Relaxed crystal structures

Ta3C (Immm), relaxed in rev-vdW-DF2:
{"group": "Immm", "cell": {"a": 3.041, "b": 4.532, "c": 8.787}, "sites": [["Ta", "2a", 0, 0, 0], ["Ta", "4i", 0, 0, 0.3306], ["C", "2d", 0.5, 0, 0.5]]}

Re3H (Immm), relaxed in rev-vdW-DF2:
{"group": "Immm", "cell": {"a": 2.792, "b": 3.962, "c": 8.367}, "sites": [["Re", "2a", 0, 0, 0], ["Re", "4i", 0, 0, 0.327], ["H", "2d", 0.5, 0, 0.5]]}

Hf3C (Immm), relaxed in rev-vdW-DF2:
{"group": "Immm", "cell": {"a": 3.284, "b": 4.502, "c": 9.756}, "sites": [["Hf", "2a", 0, 0, 0], ["Hf", "4i", 0, 0, 0.3416], ["C", "2d", 0.5, 0, 0.5]]}

TaRu2H (Immm), relaxed in rev-vdW-DF2:
{"group": "Immm", "cell": {"a": 2.771, "b": 4.068, "c": 8.343}, "sites": [["Ta", "2a", 0, 0, 0], ["Ru", "4i", 0, 0, 0.3255], ["H", "2d", 0.5, 0, 0.5]]}

Pa3C (Immm), relaxed in rev-vdW-DF2:
{"group": "Immm", "cell": {"a": 3.273, "b": 4.987, "c": 10.232}, "sites": [["Pa", "2a", 0, 0, 0], ["Pa", "4i", 0, 0, 0.3305], ["C", "2d", 0.5, 0, 0.5]]}

Ta2RuH (Immm), relaxed in rev-vdW-DF2:
{"group": "Immm", "cell": {"a": 3.032, "b": 3.622, "c": 9.462}, "sites": [["Ru", "2a", 0, 0, 0], ["Ta", "4i", 0, 0, 0.3353], ["H", "2d", 0.5, 0, 0.5]]}

ScOs2C (Immm), relaxed in rev-vdW-DF2:
{"group": "Immm", "cell": {"a": 2.872, "b": 4.504, "c": 8.88}, "sites": [["C", "2a", 0, 0, 0], ["Os", "4i", 0, 0, 0.2109], ["Sc", "2d", 0.5, 0, 0.5]]}

Hf2ReH (Immm), relaxed in rev-vdW-DF2:
{"group": "Immm", "cell": {"a": 3.305, "b": 3.513, "c": 10.169}, "sites": [["Re", "2a", 0, 0, 0], ["Hf", "4i", 0, 0, 0.3422], ["H", "2d", 0.5, 0, 0.5]]}

WTc2H (Immm), relaxed in vdW-DF-cx:
{"group": "Immm", "cell": {"a": 2.764, "b": 4.002, "c": 8.32}, "sites": [["W", "2a", 0, 0, 0], ["Tc", "4i", 0, 0, 0.3255], ["H", "2d", 0.5, 0, 0.5]]}

Ta3N (Immm), relaxed in rev-vdW-DF2:
{"group": "Immm", "cell": {"a": 2.964, "b": 4.493, "c": 8.831}, "sites": [["Ta", "2a", 0, 0, 0], ["Ta", "4i", 0, 0, 0.3285], ["N", "2d", 0.5, 0, 0.5]]}

HfTa2N (Immm), relaxed in rev-vdW-DF2:
{"group": "Immm", "cell": {"a": 3.042, "b": 4.561, "c": 8.894}, "sites": [["Hf", "2a", 0, 0, 0], ["Ta", "4i", 0, 0, 0.3321], ["N", "2d", 0.5, 0, 0.5]]}
